Relaxed point defects in ScSiTe3 (P-31m)

Each is one defect in a periodic cell, named by the atoms that it adds and removes. Nearby atoms may have rearranged, and its site needn't be the most stable one. Unless it was free, the lattice is the bulk crystal's, which may come from another functional.

One Sc vacancy (Sc9Si10Te30, charge -3), relaxed in r2SCAN+rVV10:
49
Lattice="-3.5116 -6.0822 7.1618 -10.5347 6.0822 0 -10.5347 -6.0822 -7.1618" pbc="T T T"
Si -10.582 -6.037 -6.026
Te -11.742 -3.999 -5.302
Te -15.24 -2.066 -5.302
Te -18.686 -0.01 -5.319
Te -12.832 -10.11 -1.955
Te -16.383 -8.181 -1.922
Te -12.951 -6.081 -1.893
Te -16.376 -4.018 -1.872
Te -9.3 -4.009 -1.861
Te -19.879 -2.063 -1.853
Te -12.872 -2.118 -1.852
Te -16.445 -0.006 -1.855
Te -9.432 -0.011 -1.853
Te -12.848 2.094 -1.863
Te -19.991 -6.034 -1.806
Te -5.792 -2.076 -1.84
Si -17.552 -6.157 -1.154
Si -10.611 -6.07 -1.153
Si -14.029 -0.01 -1.146
Si -7.016 0.015 -1.149
Sc -17.438 -10.067 -0.011
Sc -21.048 -8.09 -0.006
Sc -14.05 -4.202 -0.01
Sc -7.018 -4.053 -0.01
Sc -21.209 -3.981 -0.007
Sc -17.57 -2.059 -0.006
Sc -10.548 -2.068 -0.037
Sc -3.495 -2.01 0.019
Sc -10.536 2.011 0.007
Si -10.554 -6.168 1.137
Si -17.496 -6.057 1.135
Si -14.062 -0.023 1.138
Si -7.005 -0.017 1.135
Te -8.104 -6.068 1.805
Te -18.82 -4.005 1.795
Te -11.711 -4.026 1.833
Te -4.71 -4.001 1.848
Te -15.233 -2.125 1.849
Te -8.241 -2.089 1.848
Te -11.638 -0.048 1.829
Te -4.598 0.035 1.837
Te -8.213 2.073 1.846
Te -11.719 3.965 1.848
Te -11.72 -8.175 1.942
Te -15.159 -6.059 1.899
Te -5.893 -6.102 5.312
Te -9.297 -4.001 5.297
Te -12.849 -2.128 5.348
Si -13.992 0.043 6.008

One Sc vacancy (Sc9Si10Te30, charge -2, atomic moments summing to 0.6 μB), relaxed in r2SCAN+rVV10:
49
Lattice="-3.5116 -6.0822 7.1618 -10.5347 6.0822 0 -10.5347 -6.0822 -7.1618" pbc="T T T"
Si -10.554 -6.075 -6.001
Te -15.218 -2.062 -5.283
Te -18.665 -0.008 -5.299
Te -11.782 -4.087 -5.134
Te -12.92 -5.973 -2.052
Te -12.818 -10.104 -1.953
Te -16.332 -8.215 -1.85
Te -16.377 -4.026 -1.899
Te -9.306 -3.994 -1.859
Te -19.882 -2.076 -1.886
Te -12.855 -2.071 -1.851
Te -5.802 -2.085 -1.852
Te -16.452 0.002 -1.865
Te -9.43 -0.008 -1.865
Te -12.841 2.104 -1.88
Te -19.968 -6.059 -1.811
Si -17.531 -6.167 -1.152
Si -10.584 -6.073 -1.181
Si -14.04 0.02 -1.148
Si -7.019 0.003 -1.145
Sc -17.483 -10.084 0.015
Sc -21.042 -8.095 0.01
Sc -14.072 -4.132 -0.025
Sc -7.015 -4.055 -0.007
Sc -21.185 -4.002 -0.023
Sc -17.579 -2.058 -0.027
Sc -10.539 -2.049 -0.02
Sc -3.5 -2.018 0.008
Sc -10.532 2.001 0.005
Si -10.601 -6.176 1.117
Si -17.476 -6.06 1.133
Si -14.062 -0.007 1.136
Si -7.031 -0.026 1.138
Te -15.106 -6.055 1.842
Te -8.148 -6.084 1.777
Te -18.8 -4.011 1.793
Te -11.732 -4.027 1.817
Te -15.25 -2.102 1.842
Te -11.642 -0.039 1.843
Te -4.625 0.002 1.843
Te -11.727 -8.215 1.931
Te -4.719 -3.996 1.854
Te -8.24 -2.103 1.873
Te -8.218 2.072 1.854
Te -11.727 3.954 1.853
Te -5.901 -6.083 5.329
Te -9.302 -4.006 5.31
Te -12.85 -2.101 5.373
Si -14.002 0.067 6.024

One Si vacancy (Sc10Si9Te30, charge -2), relaxed in r2SCAN+rVV10:
49
Lattice="-3.5116 -6.0822 7.1618 -10.5347 6.0822 0 -10.5347 -6.0822 -7.1618" pbc="T T T"
Te -11.603 -4.223 -5.667
Te -18.917 0.004 -5.666
Te -15.247 -2.093 -5.306
Te -12.86 -10.109 -1.863
Te -16.365 -8.165 -1.915
Te -19.957 -6.094 -1.911
Te -12.938 -6.051 -1.897
Te -16.345 -3.989 -1.877
Te -9.329 -4 -1.897
Te -19.844 -2.07 -1.895
Te -12.848 -2.093 -1.864
Te -16.451 -0.001 -1.864
Te -12.845 2.082 -1.888
Te -5.779 -2.071 -1.825
Te -9.438 0.045 -1.829
Si -17.559 -6.087 -1.186
Si -10.533 -6.081 -1.168
Si -14.035 0.01 -1.138
Si -7.019 0.006 -1.146
Sc -14.041 -8.147 -0.067
Sc -21.102 -4.074 -0.061
Sc -14.043 -4.072 0
Sc -7.006 -4.039 -0.021
Sc -17.57 -2.032 -0.013
Sc -10.528 -2.006 -0.029
Sc -3.397 -2.032 0.095
Sc -10.602 2.124 0.102
Si -17.565 -6.1 1.103
Si -10.548 -6.109 1.119
Si -7.004 0.03 1.143
Si -14.054 -0.019 1.152
Te -15.151 -6.119 1.82
Te -8.134 -6.083 1.833
Te -18.776 -4.012 1.812
Te -11.728 -4.005 1.833
Te -8.222 -2.072 1.841
Te -11.784 3.922 1.849
Te -11.749 -8.187 1.852
Te -4.776 -4.049 1.861
Te -15.265 -2.111 1.865
Te -11.648 -0.085 1.866
Te -4.607 0.022 1.875
Te -8.215 2.098 1.876
Te -9.337 -4.003 5.236
Te -5.709 -6.093 5.527
Te -12.966 -1.899 5.54
Si -13.905 0.256 6.831
Sc -7.027 -4.07 7.117
Sc -10.545 -2.038 7.126

One Si vacancy (Sc10Si9Te30, charge -4), relaxed in r2SCAN+rVV10:
49
Lattice="-3.5116 -6.0822 7.1618 -10.5347 6.0822 0 -10.5347 -6.0822 -7.1618" pbc="T T T"
Te -11.679 -4.074 -5.559
Te -18.763 0.004 -5.547
Te -15.254 -2.104 -5.314
Te -16.355 -8.161 -1.926
Te -19.964 -6.086 -1.913
Te -12.93 -6.048 -1.901
Te -16.352 -3.997 -1.865
Te -9.333 -3.999 -1.873
Te -19.849 -2.067 -1.896
Te -12.857 -2.089 -1.866
Te -5.836 -2.096 -1.851
Te -16.45 -0.004 -1.871
Te -9.432 -0.017 -1.858
Te -12.839 2.078 -1.935
Te -12.887 -10.151 -1.693
Si -17.571 -6.106 -1.173
Si -10.535 -6.087 -1.165
Si -14.031 0.024 -1.163
Si -7.007 0.027 -1.175
Sc -14.044 -8.177 -0.04
Sc -21.137 -4.094 -0.03
Sc -14.042 -4.091 -0.009
Sc -6.992 -4.042 -0.015
Sc -17.587 -2.042 -0.021
Sc -10.538 -1.993 -0.025
Sc -3.438 -1.99 -0.03
Sc -10.534 2.102 -0.018
Si -17.577 -6.115 1.122
Si -10.548 -6.109 1.124
Si -14.04 0.004 1.126
Si -7.008 0.028 1.12
Te -11.691 4.076 1.638
Te -15.154 -6.071 1.814
Te -8.13 -6.08 1.832
Te -18.747 -3.994 1.804
Te -11.723 -3.997 1.83
Te -4.722 -4.011 1.847
Te -15.247 -2.082 1.839
Te -8.226 -2.079 1.822
Te -11.739 -8.169 1.883
Te -11.643 -0.026 1.857
Te -4.612 0 1.851
Te -8.225 2.085 1.867
Te -9.329 -3.984 5.257
Te -5.819 -6.086 5.486
Te -12.897 -2.007 5.499
Sc -6.979 -4.08 7.121
Sc -10.58 -2.004 7.14
Si -14.046 0.003 7.135

One Si vacancy (Sc10Si9Te30, charge -1, atomic moments summing to 0.6 μB), relaxed in r2SCAN+rVV10:
49
Lattice="-3.5116 -6.0822 7.1618 -10.5347 6.0822 0 -10.5347 -6.0822 -7.1618" pbc="T T T"
Te -11.599 -4.242 -5.645
Te -18.937 0.002 -5.645
Te -15.256 -2.099 -5.292
Te -12.838 -10.074 -1.868
Te -16.357 -8.177 -1.913
Te -19.962 -6.092 -1.908
Te -12.933 -6.048 -1.892
Te -16.349 -3.996 -1.886
Te -9.318 -3.98 -1.899
Te -19.847 -2.063 -1.89
Te -12.842 -2.093 -1.863
Te -5.798 -2.074 -1.856
Te -16.453 0.001 -1.861
Te -9.43 0.03 -1.857
Te -12.842 2.085 -1.903
Si -17.56 -6.098 -1.183
Si -10.53 -6.07 -1.163
Si -14.034 0.01 -1.148
Si -7.016 0.01 -1.144
Si -13.874 -11.86 -0.343
Sc -14.043 -8.138 -0.055
Sc -21.093 -4.069 -0.049
Sc -14.052 -4.069 -0.003
Sc -7.015 -4.042 -0.015
Sc -17.566 -2.039 -0.015
Sc -10.526 -2.016 -0.023
Sc -3.473 -2.031 0.026
Sc -10.558 2.06 0.03
Si -17.567 -6.104 1.106
Si -10.542 -6.09 1.127
Si -14.049 -0.013 1.143
Si -7.015 0.017 1.145
Te -15.154 -6.117 1.825
Te -8.122 -6.089 1.84
Te -18.777 -4.017 1.82
Te -11.742 -3.99 1.847
Te -11.823 3.856 1.842
Te -11.744 -8.178 1.861
Te -4.73 -4.021 1.88
Te -15.261 -2.105 1.868
Te -8.23 -2.087 1.852
Te -11.649 -0.029 1.89
Te -4.615 0.002 1.868
Te -8.225 2.089 1.872
Te -9.332 -3.998 5.233
Te -5.685 -6.102 5.549
Te -12.982 -1.887 5.553
Sc -7.035 -4.063 7.13
Sc -10.536 -2.042 7.131

One Si vacancy (Sc10Si9Te30, charge -3, atomic moments summing to 0.6 μB), relaxed in r2SCAN+rVV10:
49
Lattice="-3.5116 -6.0822 7.1618 -10.5347 6.0822 0 -10.5347 -6.0822 -7.1618" pbc="T T T"
Te -11.661 -4.124 -5.568
Te -18.812 -0.002 -5.563
Te -15.253 -2.095 -5.308
Te -16.357 -8.165 -1.92
Te -19.962 -6.086 -1.911
Te -12.937 -6.061 -1.896
Te -16.349 -3.996 -1.875
Te -9.329 -3.997 -1.879
Te -19.857 -2.074 -1.891
Te -12.849 -2.09 -1.87
Te -5.823 -2.087 -1.858
Te -16.452 -0.001 -1.875
Te -9.429 0 -1.861
Te -12.84 2.085 -1.927
Te -12.912 -10.202 -1.691
Si -17.566 -6.101 -1.179
Si -10.537 -6.085 -1.167
Si -14.032 0.02 -1.165
Si -7.009 0.022 -1.166
Sc -14.041 -8.177 -0.047
Sc -21.132 -4.088 -0.039
Sc -14.044 -4.082 -0.01
Sc -6.998 -4.043 -0.016
Sc -17.58 -2.038 -0.022
Sc -10.535 -1.998 -0.025
Sc -3.446 -1.991 -0.021
Sc -10.537 2.097 -0.01
Si -17.572 -6.106 1.113
Si -10.548 -6.106 1.122
Si -14.04 0.002 1.124
Si -7.012 0.021 1.126
Te -11.67 4.118 1.639
Te -15.153 -6.089 1.814
Te -8.128 -6.081 1.832
Te -18.76 -4 1.808
Te -11.727 -3.995 1.831
Te -4.713 -4.005 1.841
Te -15.249 -2.084 1.846
Te -8.227 -2.082 1.834
Te -11.741 -8.172 1.878
Te -11.64 -0.012 1.852
Te -4.616 0 1.855
Te -8.223 2.085 1.863
Te -9.329 -3.99 5.249
Te -5.765 -6.081 5.503
Te -12.922 -1.955 5.512
Sc -6.991 -4.076 7.128
Sc -10.569 -2.012 7.136
Si -14.047 -0.001 7.138

One Te vacancy (Sc10Si10Te29, charge +2), relaxed in r2SCAN+rVV10:
49
Lattice="-3.5116 -6.0822 7.1618 -10.5347 6.0822 0 -10.5347 -6.0822 -7.1618" pbc="T T T"
Sc -14.018 -3.999 -7.049
Si -11.408 -6.078 -6.398
Te -15.397 -2.034 -5.276
Te -11.745 -3.921 -5.233
Te -19.739 -1.943 -1.997
Te -12.793 -9.98 -1.913
Te -12.934 -6.069 -1.872
Te -16.361 -3.996 -1.88
Te -9.302 -3.952 -1.894
Te -16.447 0.016 -1.854
Te -9.409 -0.006 -1.875
Te -12.841 2.088 -1.858
Te -16.39 -8.164 -1.834
Te -20.042 -6.064 -1.774
Te -12.85 -2.091 -1.834
Te -5.764 -2.128 -1.835
Si -10.514 -6.024 -1.157
Si -17.586 -6.061 -1.126
Si -6.997 -0.053 -1.146
Si -14.045 0 -1.119
Sc -20.919 -3.757 -0.192
Sc -14.06 -8.04 -0.014
Sc -14.051 -4.06 0.017
Sc -7.032 -4.056 0.02
Sc -17.477 -2.01 0.016
Sc -10.532 -2.032 0.008
Sc -10.543 1.962 -0.007
Sc -3.533 -2.13 0.112
Si -10.508 -6.107 1.132
Si -7.015 -0.008 1.141
Si -17.61 -6.072 1.153
Si -14.046 -0.023 1.169
Te -11.749 -8.203 1.846
Te -18.842 -3.979 1.83
Te -8.223 2.11 1.825
Te -15.195 -6.097 1.884
Te -8.106 -6.099 1.867
Te -4.763 -4.061 1.935
Te -11.729 -4.031 1.854
Te -15.236 -2.116 1.926
Te -8.231 -2.072 1.898
Te -11.63 -0.006 1.891
Te -4.614 -0.008 1.883
Te -11.725 3.935 1.932
Te -9.192 -4.117 5.204
Te -12.786 -2.173 5.269
Te -5.743 -6.09 5.544
Si -13.68 0.007 6.021
Sc -10.401 -2.289 6.97

One interstitial Si atom (Sc10Si11Te30, charge +4), relaxed in r2SCAN+rVV10:
51
Lattice="-3.5116 -6.0822 7.1618 -10.5347 6.0822 0 -10.5347 -6.0822 -7.1618" pbc="T T T"
Si -10.973 -6.118 -6.063
Te -18.806 0.012 -5.54
Te -11.824 -3.926 -5.297
Te -15.262 -2.006 -5.074
Si -16.618 0.007 -4.288
Te -12.86 -10.062 -1.905
Te -12.935 -6.081 -1.891
Te -9.31 -3.975 -1.925
Te -12.81 -2.12 -1.9
Te -5.804 -2.065 -1.851
Te -19.816 -2.041 -1.917
Te -9.425 0.018 -1.868
Te -12.779 2.137 -1.908
Te -16.357 -8.175 -1.814
Te -19.965 -6.075 -1.837
Te -16.35 -4.017 -1.822
Te -16.401 0.089 -1.722
Si -10.526 -6.044 -1.159
Si -13.84 0.014 -1.156
Si -17.575 -6.096 -1.124
Si -7.026 0.022 -1.147
Sc -21.09 -3.958 -0.128
Sc -17.566 -2.01 -0.064
Sc -14.004 -8.075 -0.008
Sc -13.986 -4.069 0.008
Sc -3.543 -2.088 0.034
Sc -10.53 -2.014 -0.011
Sc -10.507 2.001 0.019
Sc -7.137 -3.881 0.059
Si -10.508 -6.084 1.127
Si -14.092 0.009 1.136
Si -7.011 0.02 1.141
Si -17.367 -6.102 1.168
Te -8.08 -6.109 1.814
Te -15.276 -2.109 1.821
Te -4.597 0.03 1.846
Te -11.674 -8.198 1.872
Te -15.015 -6.09 1.943
Te -11.695 -3.993 1.863
Te -4.786 -4.014 1.863
Te -8.268 -2.016 1.944
Te -11.674 -0.01 1.856
Te -8.184 2.128 1.872
Te -11.802 3.902 1.968
Te -18.734 -4.082 2.064
Te -9.279 -4.01 5.227
Te -5.839 -6.183 5.285
Te -12.822 -2.129 5.264
Si -13.94 -0.028 6.004
Sc -6.969 -4.225 7.018
Sc -10.532 -2.123 7.044

One interstitial Si atom (Sc10Si11Te30, charge -2), loosely relaxed in r2SCAN+rVV10:
51
Lattice="-3.5116 -6.0822 7.1618 -10.5347 6.0822 0 -10.5347 -6.0822 -7.1618" pbc="T T T"
Sc -17.55 -2.059 -7.023
Sc -13.775 -4.311 -6.928
Si -11.832 -6.336 -6.013
Te -15.175 -2.092 -5.251
Te -18.562 0.067 -5.211
Te -11.576 -3.464 -5.06
Si -10.415 -5.671 -4.333
Te -13.061 -6.061 -1.996
Te -16.387 -4.059 -1.971
Te -19.831 -2.221 -1.954
Te -9.323 0.044 -1.953
Si -10.474 -5.993 -1.883
Te -9.12 -3.76 -1.914
Te -12.813 -1.98 -1.904
Te -5.7 -2.029 -1.855
Te -16.403 0.031 -1.95
Te -12.808 2.144 -1.924
Te -16.363 -8.264 -1.763
Te -19.989 -6.163 -1.784
Te -12.934 -10.214 -1.682
Si -14.02 0.086 -1.178
Si -17.55 -6.139 -1.132
Si -6.945 0.014 -1.108
Sc -14.034 -4.009 -0.168
Sc -17.537 -2.03 -0.15
Sc -6.922 -4.011 -0.067
Sc -10.465 -1.986 -0.1
Sc -14.003 -8.001 -0.038
Sc -21.071 -4.06 0.003
Sc -10.526 1.9 -0.045
Sc -3.396 -1.97 0.085
Si -10.485 -6.045 0.514
Si -14.057 0.004 1.103
Si -17.537 -6.063 1.153
Si -7.057 -0.059 1.176
Te -11.624 -8.008 1.642
Te -8.179 -6.074 1.558
Te -11.67 -4.056 1.551
Te -15.103 -5.902 1.781
Te -18.711 -3.937 1.797
Te -15.25 -2.1 1.752
Te -11.641 -0.152 1.837
Te -4.77 -4.033 1.855
Te -8.25 -2.151 1.875
Te -4.67 -0.082 1.945
Te -8.26 2.019 1.886
Te -11.853 3.386 1.928
Te -5.954 -6.113 5.142
Te -9.203 -3.983 5.483
Te -12.835 -2.076 5.46
Si -14.203 -0.105 6.269

One interstitial Si atom (Sc10Si11Te30, charge +3, atomic moments summing to 0.6 μB), relaxed in r2SCAN+rVV10:
51
Lattice="-3.5116 -6.0822 7.1618 -10.5347 6.0822 0 -10.5347 -6.0822 -7.1618" pbc="T T T"
Si -10.911 -6.111 -6.077
Te -18.832 0.015 -5.532
Te -11.813 -3.938 -5.303
Te -15.211 -2.057 -5.178
Si -16.594 -0.026 -4.259
Te -12.862 -10.076 -1.904
Te -16.34 -8.176 -1.86
Te -12.926 -6.079 -1.884
Te -9.301 -3.978 -1.908
Te -12.81 -2.106 -1.888
Te -5.826 -2.082 -1.855
Te -19.813 -2.047 -1.897
Te -9.435 0.015 -1.861
Te -12.794 2.125 -1.908
Te -19.953 -6.074 -1.84
Te -16.336 -4.002 -1.849
Te -16.391 0.059 -1.627
Si -17.546 -6.093 -1.163
Si -10.517 -6.051 -1.148
Si -13.854 0.016 -1.114
Si -7.032 0.013 -1.145
Sc -21.089 -3.977 -0.107
Sc -14.012 -8.089 -0.02
Sc -13.992 -4.063 0.004
Sc -3.542 -2.069 0.01
Sc -17.561 -2.044 -0.004
Sc -10.527 -2.019 -0.003
Sc -10.516 2.014 0.018
Sc -7.115 -3.906 0.079
Si -17.38 -6.106 1.127
Si -10.516 -6.089 1.138
Si -7.015 0.024 1.142
Si -14.048 0.011 1.173
Te -8.094 -6.105 1.837
Te -15.247 -2.1 1.847
Te -4.597 0.023 1.836
Te -11.699 -8.197 1.872
Te -15.028 -6.088 1.915
Te -11.702 -3.994 1.864
Te -4.757 -4.004 1.869
Te -8.262 -2.017 1.944
Te -11.631 -0.003 1.882
Te -8.194 2.129 1.87
Te -11.81 3.921 1.945
Te -18.726 -4.067 1.976
Te -5.911 -6.149 5.235
Te -9.31 -4.006 5.235
Te -12.843 -2.104 5.279
Si -14.024 -0.016 5.977
Sc -6.982 -4.175 7.032
Sc -10.541 -2.095 7.067

One interstitial Si atom (Sc10Si11Te30, charge -1, atomic moments summing to 0.6 μB), loosely relaxed in r2SCAN+rVV10:
51
Lattice="-3.5116 -6.0822 7.1618 -10.5347 6.0822 0 -10.5347 -6.0822 -7.1618" pbc="T T T"
Sc -17.538 -2.072 -7.055
Sc -13.869 -4.271 -7.01
Si -11.805 -6.223 -6.091
Te -15.194 -2.111 -5.262
Te -18.506 0.052 -5.205
Te -11.627 -3.6 -5.111
Si -10.325 -5.783 -4.307
Te -13.051 -6.056 -1.997
Te -16.371 -4.063 -1.954
Te -9.16 -3.764 -1.929
Te -19.813 -2.226 -1.936
Te -12.816 -2.002 -1.897
Te -5.71 -2.037 -1.857
Te -16.402 0.026 -1.938
Te -9.355 0.05 -1.925
Te -12.802 2.145 -1.894
Te -16.37 -8.263 -1.793
Te -19.98 -6.158 -1.794
Si -10.476 -6.018 -1.831
Te -12.901 -10.187 -1.719
Si -14.016 0.074 -1.172
Si -17.546 -6.138 -1.132
Si -6.963 0.003 -1.121
Sc -13.997 -8.019 -0.078
Sc -14.033 -4.017 -0.132
Sc -6.936 -4.015 -0.069
Sc -17.522 -2.034 -0.126
Sc -10.48 -1.982 -0.073
Sc -21.046 -4.057 0.008
Sc -10.518 1.945 -0.022
Sc -3.398 -1.937 0.084
Si -10.49 -6.05 0.567
Si -14.063 0.008 1.111
Si -17.542 -6.086 1.154
Si -7.06 -0.057 1.164
Te -8.176 -6.079 1.583
Te -11.675 -4.053 1.592
Te -11.643 -8.03 1.658
Te -15.106 -5.998 1.801
Te -18.694 -3.953 1.815
Te -4.767 -4.021 1.846
Te -15.241 -2.104 1.785
Te -8.25 -2.145 1.876
Te -11.647 -0.071 1.863
Te -4.67 -0.056 1.936
Te -8.246 2.028 1.886
Te -11.837 3.497 1.99
Te -5.958 -6.104 5.107
Te -9.244 -3.99 5.42
Te -12.844 -2.062 5.451
Si -14.189 -0.061 6.188

One interstitial Te atom (Sc10Si10Te31, charge +2), loosely relaxed in r2SCAN+rVV10:
51
Lattice="-3.5116 -6.0822 7.1618 -10.5347 6.0822 0 -10.5347 -6.0822 -7.1618" pbc="T T T"
Si -10.695 -6.116 -6.08
Te -11.763 -3.983 -5.34
Te -15.321 -2.151 -5.311
Te -18.834 -0.437 -5.328
Te -12.964 -10.124 -1.991
Te -19.98 -6.214 -1.963
Te -16.425 -8.213 -1.94
Te -12.967 -6.107 -1.915
Te -16.372 -4.017 -1.922
Te -12.83 -2.092 -1.9
Te -9.364 -4.058 -1.819
Te -19.881 -2.157 -1.791
Te -5.851 -2.129 -1.808
Te -16.422 -0.012 -1.83
Te -9.477 0.01 -1.812
Te -12.784 2.083 -1.832
Si -17.578 -6.099 -1.204
Si -10.592 -6.147 -1.124
Si -13.994 -0.005 -1.14
Si -7.064 -0.035 -1.133
Sc -21.204 -4.253 -0.327
Sc -14.152 -8.141 -0.148
Sc -14.041 -4.053 -0.068
Sc -3.532 -2.081 0.013
Sc -17.497 -2.024 -0.044
Sc -10.547 -2.015 0.009
Sc -3.542 1.961 -0.044
Sc -7.047 -4.099 0.052
Sc -10.54 2.016 0.056
Si -17.568 -6.227 1.081
Si -14.018 0.002 1.144
Si -10.548 -6.031 1.161
Si -7.028 -0.06 1.152
Te -15.146 -6.128 1.761
Te -11.771 -3.956 1.849
Te -15.21 -2.096 1.847
Te -4.615 -0.034 1.846
Te -8.153 -6.188 1.88
Te -4.737 -4.034 1.872
Te -8.247 -2.138 1.892
Te -11.625 -0.014 1.891
Te -8.224 2.029 1.878
Te -11.801 3.959 1.916
Te -12.169 -7.775 2.065
Te -18.152 -3.994 2.086
Te -10.476 -10.063 2.436
Te -9.33 -4.094 5.19
Te -5.983 -6.148 5.258
Te -12.875 -2.147 5.272
Si -14.111 -0.074 5.958
Sc -10.522 -2.216 7.028

One interstitial Te atom (Sc10Si10Te31, charge +4), loosely relaxed in r2SCAN+rVV10:
51
Lattice="-3.5116 -6.0822 7.1618 -10.5347 6.0822 0 -10.5347 -6.0822 -7.1618" pbc="T T T"
Si -10.651 -6.018 -6.041
Te -18.681 0.004 -5.492
Te -11.757 -3.932 -5.267
Te -15.312 -2.172 -5.237
Te -7.06 -4.06 -3.555
Te -12.908 -10.045 -1.963
Te -19.978 -6.153 -1.952
Te -19.751 -2.062 -1.973
Te -16.418 -8.21 -1.927
Te -12.938 -6.081 -1.875
Te -16.362 -4.014 -1.859
Te -12.821 -2.085 -1.856
Te -9.493 -0.001 -1.902
Te -12.792 2.168 -1.928
Te -9.396 -3.991 -1.727
Te -5.812 -2.042 -1.735
Te -16.346 -0.001 -1.725
Si -17.591 -6.108 -1.185
Si -10.549 -6.211 -1.147
Si -13.846 0.07 -1.113
Si -7.131 0.077 -1.128
Sc -21.08 -4.065 -0.282
Sc -14.19 -8.117 -0.103
Sc -14.047 -4.066 0.004
Sc -17.546 -2.049 0.003
Sc -3.526 1.982 0.007
Sc -10.499 2.07 0.004
Sc -3.373 -2.047 0.079
Sc -10.587 -1.887 0.099
Sc -7.004 -4.033 0.24
Si -17.548 -6.283 1.105
Si -10.431 -6.014 1.149
Si -14.041 0.024 1.177
Si -7.018 -0.009 1.165
Te -11.751 -8.144 1.684
Te -18.748 -4.094 1.711
Te -15.162 -6.103 1.847
Te -8.076 -6.169 1.945
Te -11.719 -3.997 1.861
Te -4.668 -3.967 1.929
Te -15.236 -2.082 1.858
Te -8.266 -2.053 1.939
Te -4.604 -0.042 1.852
Te -11.637 0.074 1.927
Te -8.21 2.092 1.863
Te -11.675 4.01 1.949
Te -9.305 -4.05 5.215
Te -5.925 -6.11 5.311
Te -12.814 -2.071 5.297
Si -14.035 0.01 5.991
Sc -10.465 -2.14 7.063

One interstitial Te atom (Sc10Si10Te31, charge -2), loosely relaxed in r2SCAN+rVV10:
51
Lattice="-3.5116 -6.0822 7.1618 -10.5347 6.0822 0 -10.5347 -6.0822 -7.1618" pbc="T T T"
Si -10.529 -6.028 -5.787
Te -18.335 -0.221 -5.83
Te -11.985 -3.897 -5.573
Te -15.256 -2.168 -5.466
Te -9.455 -5.152 -3.54
Te -16.363 -8.155 -2
Te -19.915 -6.11 -2.048
Te -13.037 -6.055 -1.878
Te -16.332 -3.971 -1.914
Te -12.866 -10.106 -1.845
Te -19.816 -2.203 -1.823
Te -5.804 -2.174 -1.785
Te -12.842 -2.06 -1.766
Te -16.477 0.013 -1.796
Te -9.507 0.011 -1.76
Te -12.858 2.07 -1.82
Si -10.54 -6.08 -1.388
Si -17.551 -6.076 -1.266
Te -9.257 -3.654 -1.054
Si -7.062 -0.088 -1.128
Si -14.07 0.013 -1.057
Sc -14.096 -8.107 -0.084
Sc -21.015 -4.111 -0.116
Sc -14.085 -4.077 0.013
Sc -17.568 -2.079 -0.003
Sc -3.498 -2.029 0.043
Sc -10.533 2.059 0.05
Sc -6.887 -4.089 0.231
Sc -10.709 -1.831 0.286
Si -17.591 -6.136 1.027
Si -10.571 -6.118 0.957
Si -14.075 0.002 1.237
Si -7.019 -0.014 1.167
Te -11.764 -8.211 1.746
Te -8.191 -6.208 1.836
Te -15.207 -6.103 1.821
Te -18.739 -4.056 1.831
Te -4.591 0.052 1.791
Te -8.171 2.125 1.788
Te -11.822 -4.102 1.869
Te -15.276 -2.11 1.906
Te -11.746 3.978 1.899
Te -4.656 -3.969 2.022
Te -8.214 -2.04 2
Te -11.7 0.141 2.064
Te -9.356 -4.189 5.042
Te -5.861 -6.169 5.327
Te -12.921 -2.109 5.286
Si -14.011 -0.014 6.199
Sc -10.442 -2.215 6.844
Sc -7.095 -4.072 6.925

One interstitial Te atom (Sc10Si10Te31, charge +3, atomic moments summing to 0.6 μB), loosely relaxed in r2SCAN+rVV10:
51
Lattice="-3.5116 -6.0822 7.1618 -10.5347 6.0822 0 -10.5347 -6.0822 -7.1618" pbc="T T T"
Si -10.68 -6.04 -6.098
Te -18.714 -0.022 -5.549
Te -11.771 -3.939 -5.351
Te -15.334 -2.206 -5.291
Te -7.094 -4.12 -3.627
Te -12.924 -10.09 -2.027
Te -16.469 -8.232 -1.999
Te -20.012 -6.156 -1.979
Te -12.97 -6.063 -1.977
Te -19.776 -2.068 -1.982
Te -16.39 -4.037 -1.88
Te -12.823 -2.129 -1.863
Te -9.507 -0.043 -1.922
Te -12.832 2.073 -1.916
Te -9.365 -4.016 -1.754
Te -5.832 -2.122 -1.765
Te -16.348 -0.122 -1.622
Si -10.586 -6.195 -1.215
Si -17.62 -6.135 -1.228
Si -7.134 0.009 -1.175
Si -13.884 -0.023 -1.058
Sc -21.12 -4.041 -0.294
Sc -14.195 -8.107 -0.216
Sc -3.541 1.953 -0.052
Sc -14.069 -4.089 -0.021
Sc -17.547 -2.09 0.033
Sc -3.411 -2.1 0.045
Sc -10.523 2.021 -0.015
Sc -10.588 -1.947 0.075
Sc -7.015 -4.124 0.209
Si -17.578 -6.306 1.06
Si -10.518 -6.024 1.072
Si -7.04 -0.052 1.119
Si -14.019 -0.049 1.225
Te -11.876 -8.087 1.563
Te -18.791 -4.136 1.693
Te -15.191 -6.146 1.794
Te -11.762 -4.004 1.844
Te -4.626 -0.073 1.802
Te -8.216 2.059 1.819
Te -8.173 -6.208 1.922
Te -4.678 -4.028 1.914
Te -15.247 -2.146 1.904
Te -8.265 -2.102 1.911
Te -11.6 0.028 1.933
Te -11.696 3.989 1.907
Te -9.332 -4.092 5.174
Te -5.963 -6.164 5.26
Te -12.852 -2.113 5.269
Si -14.072 -0.02 5.935
Sc -10.488 -2.165 7.012
